Relaxed surfaces of Y2SiGe (P21/m)

Miller indices refer to the conventional cell with roughly a = 5.7 Å, b = 3.9 Å, c = 8.3 Å, beta = 107.8°. A slab's termination, or an adsorbate's site, needn't be the most stable one. Unless it was free, the lattice is the bulk crystal's, which may come from another functional.

A (10-1) slab (6 Ge, 6 Si and 12 Y atoms), relaxed in r2SCAN:
24
Lattice="3.8962 0 0 0 8.5791 0 0 0 28.9203" pbc="T T F"
Y 2.922 3.199 7.747
Y 2.922 7.542 7.756
Ge 0.974 5.371 8.207
Si 0.974 1.081 8.276
Ge 2.922 1.082 10.021
Si 2.922 5.37 9.969
Y 0.974 3.249 10.611
Y 0.974 7.492 10.631
Y 2.922 1.059 12.985
Y 2.922 5.379 12.961
Ge 0.974 3.22 13.615
Si 0.974 7.507 13.623
Si 2.922 3.219 15.298
Ge 2.922 7.505 15.306
Y 0.974 1.088 15.935
Y 0.974 5.347 15.96
Y 2.922 3.234 18.289
Y 2.922 7.477 18.31
Ge 0.974 1.064 18.899
Si 0.974 5.356 18.951
Si 2.922 1.066 20.645
Ge 2.922 5.355 20.713
Y 0.974 3.184 21.165
Y 0.974 7.527 21.173

A (012) slab (8 Ge, 8 Si and 16 Y atoms), relaxed in r2SCAN:
32
Lattice="5.7334 0 0 -2.5251 11.1368 0 0 0 24.5987" pbc="T T F"
Ge 3.007 9.251 7.612
Si 1.394 3.691 7.653
Y -0.028 1.051 7.893
Y 1.563 6.602 7.871
Ge 2.806 1.774 8.441
Y 4.297 4.372 8.474
Si -1.339 7.35 8.476
Y 0.153 9.92 8.463
Si 1.282 0.857 10.465
Ge 2.882 6.43 10.472
Y 1.458 3.803 10.591
Y 3.087 9.39 10.601
Y 4.238 1.661 11.198
Y 0.085 7.213 11.181
Si 4.447 4.609 11.372
Ge 0.325 10.172 11.369
Ge 2.883 3.691 13.229
Si -1.238 9.254 13.226
Y 1.495 1.065 13.4
Y 3.123 6.65 13.417
Y 0.121 4.473 13.997
Y 1.751 10.059 14.007
Si 4.451 1.869 14.134
Ge 0.326 7.433 14.127
Y 3.055 3.943 16.136
Si -1.187 6.513 16.122
Y -1.088 9.491 16.125
Ge 2.927 0.952 16.157
Y 0.028 1.675 16.706
Y 1.645 7.261 16.728
Si 1.815 10.172 16.946
Ge 0.201 4.612 16.987

A (111) slab (8 Ge, 8 Si and 16 Y atoms), relaxed in r2SCAN:
32
Lattice="6.932 0 0 0.1014 9.2116 0 0 0 24.5989" pbc="T T F"
Ge 5.2 8.609 7.609
Si 1.706 3.995 7.657
Y 0.44 1.266 7.898
Y 3.925 5.885 7.863
Ge 6.252 3.991 8.44
Y 3.923 2.111 8.458
Y 0.522 6.731 8.478
Si 2.852 8.587 8.477
Si 6.426 2.221 10.466
Ge 3.014 6.825 10.471
Y 1.74 4.127 10.59
Y 5.285 8.742 10.603
Y 1.781 0.448 11.18
Y 5.322 5.063 11.201
Ge 4.03 2.392 11.37
Si 0.619 6.997 11.371
Si 4.225 0.591 13.228
Ge 0.814 5.196 13.229
Y 6.454 2.524 13.398
Y 3.063 7.14 13.419
Y 3.104 3.461 14.009
Y 6.592 8.057 13.996
Ge 1.829 0.763 14.128
Si 5.35 5.367 14.133
Y 4.322 0.857 16.121
Y 0.92 5.477 16.141
Si 2.093 8.212 16.122
Ge 5.524 3.597 16.159
Y 0.918 1.703 16.736
Y 4.404 6.322 16.701
Si 3.137 3.592 16.942
Ge 6.677 8.191 16.99

A (20-1) slab (8 Ge, 8 Si and 16 Y atoms), relaxed in r2SCAN:
32
Lattice="3.8962 0 0 0 15.9279 0 0 0 26.9329" pbc="T T F"
Ge 0.974 5.684 7.772
Y 2.922 3.443 7.932
Si 0.974 1.639 9.127
Y 0.974 8.309 9.131
Si 2.922 6.124 9.34
Y 2.922 15.403 9.279
Ge 0.974 13.526 10.428
Y 2.922 11.254 10.534
Y 0.974 4.39 10.676
Ge 2.922 2.184 10.769
Si 0.974 9.456 11.864
Y 0.974 0.373 12.043
Y 2.922 7.22 12.065
Si 2.922 14.077 12.053
Y 0.974 12.271 13.314
Ge 0.974 5.419 13.475
Ge 2.922 10.017 13.458
Y 2.922 3.165 13.619
Si 0.974 1.36 14.88
Y 0.974 8.216 14.868
Y 2.922 15.063 14.89
Si 2.922 5.98 15.069
Ge 0.974 13.252 16.164
Y 2.922 11.047 16.257
Y 0.974 4.182 16.399
Ge 2.922 1.91 16.505
Si 0.974 9.312 17.593
Y 0.974 0.033 17.654
Y 2.922 7.127 17.802
Si 2.922 13.797 17.806
Y 0.974 11.993 19.001
Ge 2.922 9.752 19.16
